Relaxed point defects in BiAlO3 (R3c)

Each is one defect in a periodic cell, named by the atoms that it adds and removes. Nearby atoms may have rearranged, and its site needn't be the most stable one. Unless it was free, the lattice is the bulk crystal's, which may come from another functional.

Ga in place of one Bi atom (Al16Bi15GaO48, charge -2), relaxed in r2SCAN:
80
Lattice="-5.3726 -9.3057 0 -10.7452 0 0 -5.3726 -3.1019 -8.9051" pbc="T T T"
Al -18.842 -10.865 -8.169
Al -13.404 -10.886 -8.168
Al -16.103 -6.171 -8.168
Al -10.744 -6.202 -8.181
O -14.952 -11.45 -7.229
O -18.556 -9.253 -7.223
O -13.21 -9.268 -7.203
O -14.85 -7.231 -7.224
O -9.476 -7.216 -7.233
O -12.262 -6.801 -7.241
O -6.865 -6.821 -7.212
O -10.5 -4.602 -7.232
O -12.16 -2.537 -7.205
O -9.529 -11.418 -7.13
O -15.865 -4.668 -7.115
O -6.847 -2.546 -7.122
Bi -10.704 -9.363 -6.763
Bi -13.499 -4.642 -6.763
Bi -8.013 -4.589 -6.762
Bi -16.112 -9.302 -6.738
Al -13.423 -7.757 -5.963
Al -8.057 -7.746 -5.962
Al -10.749 -3.105 -5.962
Al -5.371 -3.101 -6.011
O -16.34 -10.805 -4.989
O -10.977 -10.8 -4.985
O -14.693 -8.75 -4.984
O -9.318 -8.769 -5.011
O -17.305 -8.355 -4.987
O -11.924 -8.344 -5
O -13.676 -6.142 -5.02
O -8.291 -6.148 -5.003
O -12.004 -4.108 -4.997
O -6.632 -4.101 -4.975
O -14.613 -3.692 -4.98
O -9.228 -3.689 -5.014
Bi -18.812 -10.88 -4.524
Bi -13.411 -10.861 -4.526
Bi -16.131 -6.187 -4.527
Bi -10.745 -6.208 -4.534
Al -16.116 -9.305 -3.702
Al -10.743 -9.3 -3.736
Al -13.427 -4.657 -3.736
Al -8.064 -4.654 -3.735
O -12.237 -9.913 -2.784
O -6.881 -9.938 -2.777
O -15.908 -7.692 -2.77
O -10.502 -7.708 -2.783
O -12.167 -5.667 -2.786
O -6.795 -5.643 -2.777
O -9.572 -5.251 -2.792
O -4.194 -5.257 -2.782
O -13.205 -3.067 -2.776
O -7.827 -3.056 -2.771
O -9.45 -0.989 -2.769
O -4.102 -1.005 -2.774
Bi -5.37 -3.094 -2.291
Bi -13.454 -7.778 -2.248
Bi -8.012 -7.759 -2.246
Bi -10.748 -3.052 -2.246
Al -10.742 -6.201 -1.52
Al -5.373 -6.215 -1.487
Al -8.069 -1.538 -1.487
Al -2.671 -1.543 -1.484
O -10.951 -4.613 -0.551
O -5.601 -4.586 -0.559
O -3.957 -2.556 -0.552
O -6.547 -2.15 -0.554
O -8.311 -9.252 -0.536
O -13.518 -9.24 -0.535
O -12.002 -7.175 -0.544
O -6.713 -7.084 -0.527
O -14.603 -6.775 -0.536
O -9.266 -6.809 -0.546
O -9.306 -2.57 -0.528
O -11.99 -2.271 -0.529
Ga -16.12 -9.312 -0.074
Bi -10.805 -9.285 -0.07
Bi -8.045 -4.718 -0.071
Bi -13.384 -4.616 -0.066

Ga in place of one Bi atom (Al16Bi15GaO48), loosely relaxed in r2SCAN:
80
Lattice="-5.3726 -9.3057 0 -10.7452 0 0 -5.3726 -3.1019 -8.9051" pbc="T T T"
Ga -5.375 -3.106 -8.645
Al -18.874 -10.863 -8.196
Al -13.391 -10.914 -8.197
Al -16.085 -6.142 -8.195
Al -10.745 -6.204 -8.147
O -6.87 -6.721 -7.252
O -14.957 -11.459 -7.243
O -9.659 -11.404 -7.249
O -13.122 -9.314 -7.244
O -18.561 -9.247 -7.233
O -14.84 -7.223 -7.235
O -9.467 -7.192 -7.196
O -12.243 -6.822 -7.203
O -15.783 -4.56 -7.239
O -10.529 -4.606 -7.193
O -6.793 -2.668 -7.249
O -12.243 -2.589 -7.245
Bi -16.112 -9.301 -6.782
Bi -10.749 -9.292 -6.748
Bi -8.058 -4.66 -6.743
Bi -13.413 -4.645 -6.747
Al -13.415 -7.765 -5.959
Al -8.052 -7.735 -5.957
Al -10.761 -3.104 -5.957
Al -5.371 -3.101 -5.931
O -16.388 -10.791 -5.042
O -10.994 -10.797 -4.988
O -14.679 -8.793 -5.036
O -9.294 -8.771 -4.979
O -17.272 -8.318 -5.037
O -11.923 -8.343 -4.966
O -13.684 -6.162 -4.985
O -8.296 -6.148 -4.967
O -12.002 -4.105 -4.958
O -6.628 -4.121 -4.981
O -14.599 -3.681 -4.981
O -9.241 -3.665 -4.982
Bi -8.085 -10.835 -4.524
Bi -16.083 -6.2 -4.525
Bi -10.746 -6.206 -4.512
Bi -8.068 -1.586 -4.523
Al -16.116 -9.307 -3.76
Al -10.763 -9.305 -3.71
Al -8.047 -4.669 -3.711
Al -13.421 -4.635 -3.708
O -6.917 -9.857 -2.833
O -15.816 -7.704 -2.826
O -10.468 -7.706 -2.759
O -12.182 -5.694 -2.758
O -9.59 -5.216 -2.767
O -4.197 -5.231 -2.774
O -7.796 -3.067 -2.766
O -9.5 -1.064 -2.831
O -4.125 -1.021 -2.768
O -12.285 -9.881 -2.714
O -6.797 -5.7 -2.706
O -13.154 -3.042 -2.699
Bi -13.451 -7.76 -2.312
Bi -8.032 -7.769 -2.317
Bi -10.733 -3.073 -2.317
Bi -5.365 -3.096 -2.26
Al -5.344 -6.261 -1.491
Al -10.743 -6.202 -1.504
Al -8.12 -1.543 -1.49
Al -2.647 -1.496 -1.489
O -8.399 -9.228 -0.565
O -14.544 -6.719 -0.558
O -9.174 -6.75 -0.553
O -11.047 -4.558 -0.555
O -9.286 -2.655 -0.558
O -14.042 -9.275 -0.539
O -6.427 -7.525 -0.538
O -12.001 -7.284 -0.548
O -5.588 -4.627 -0.52
O -3.928 -2.522 -0.51
O -6.586 -2.143 -0.515
O -11.758 -1.8 -0.53
Bi -10.733 -9.327 -0.084
Bi -13.453 -4.658 -0.084
Bi -8.051 -4.636 -0.083

Ga in place of one Bi atom (Al16Bi15GaO48, charge -1, atomic moments summing to 0.8 μB), loosely relaxed in r2SCAN:
80
Lattice="-5.3726 -9.3057 0 -10.7452 0 0 -5.3726 -3.1019 -8.9051" pbc="T T T"
Ga -5.385 -3.109 -8.632
Al -18.835 -10.872 -8.193
Al -13.406 -10.874 -8.194
Al -16.113 -6.173 -8.191
Al -10.744 -6.203 -8.181
O -14.944 -11.452 -7.234
O -9.595 -11.454 -7.239
O -18.565 -9.262 -7.224
O -13.183 -9.277 -7.212
O -14.853 -7.218 -7.228
O -9.477 -7.211 -7.222
O -12.255 -6.805 -7.23
O -6.871 -6.796 -7.219
O -15.86 -4.593 -7.223
O -10.507 -4.606 -7.22
O -12.181 -2.554 -7.212
O -6.787 -2.591 -7.236
Bi -10.741 -9.308 -6.757
Bi -13.433 -4.642 -6.757
Bi -8.049 -4.647 -6.756
Bi -16.11 -9.301 -6.746
Al -13.426 -7.755 -5.961
Al -8.057 -7.749 -5.958
Al -10.747 -3.101 -5.959
Al -5.371 -3.101 -5.944
O -16.347 -10.8 -5
O -10.978 -10.798 -5.007
O -14.691 -8.757 -4.996
O -9.316 -8.766 -5.001
O -17.299 -8.35 -4.997
O -11.921 -8.342 -4.999
O -13.672 -6.146 -5.01
O -8.293 -6.146 -5
O -12.005 -4.108 -4.994
O -6.635 -4.105 -4.995
O -14.609 -3.692 -4.998
O -9.234 -3.687 -5.005
Bi -18.804 -10.856 -4.509
Bi -13.435 -10.862 -4.512
Bi -16.111 -6.21 -4.512
Bi -10.745 -6.206 -4.512
Al -16.116 -9.305 -3.712
Al -10.746 -9.301 -3.731
Al -13.427 -4.653 -3.73
Al -8.061 -4.655 -3.73
O -12.248 -9.911 -2.779
O -6.888 -9.911 -2.785
O -15.878 -7.699 -2.779
O -10.501 -7.709 -2.773
O -12.169 -5.666 -2.776
O -6.792 -5.656 -2.769
O -9.571 -5.246 -2.782
O -4.197 -5.246 -2.782
O -13.194 -3.058 -2.766
O -7.814 -3.059 -2.772
O -9.466 -1.012 -2.781
O -4.112 -1.013 -2.777
Bi -13.451 -7.785 -2.264
Bi -8.008 -7.757 -2.265
Bi -10.757 -3.051 -2.263
Bi -5.366 -3.098 -2.282
Al -10.743 -6.199 -1.515
Al -5.368 -6.226 -1.484
Al -8.077 -1.538 -1.482
Al -2.668 -1.535 -1.483
O -10.983 -4.599 -0.55
O -13.632 -9.245 -0.545
O -8.349 -9.246 -0.549
O -11.994 -7.206 -0.541
O -6.644 -7.198 -0.537
O -14.583 -6.752 -0.544
O -9.24 -6.783 -0.547
O -5.6 -4.598 -0.547
O -9.293 -2.601 -0.539
O -3.948 -2.551 -0.54
O -11.931 -2.154 -0.534
O -6.554 -2.148 -0.545
Bi -10.759 -9.296 -0.076
Bi -13.414 -4.652 -0.076
Bi -8.063 -4.671 -0.075
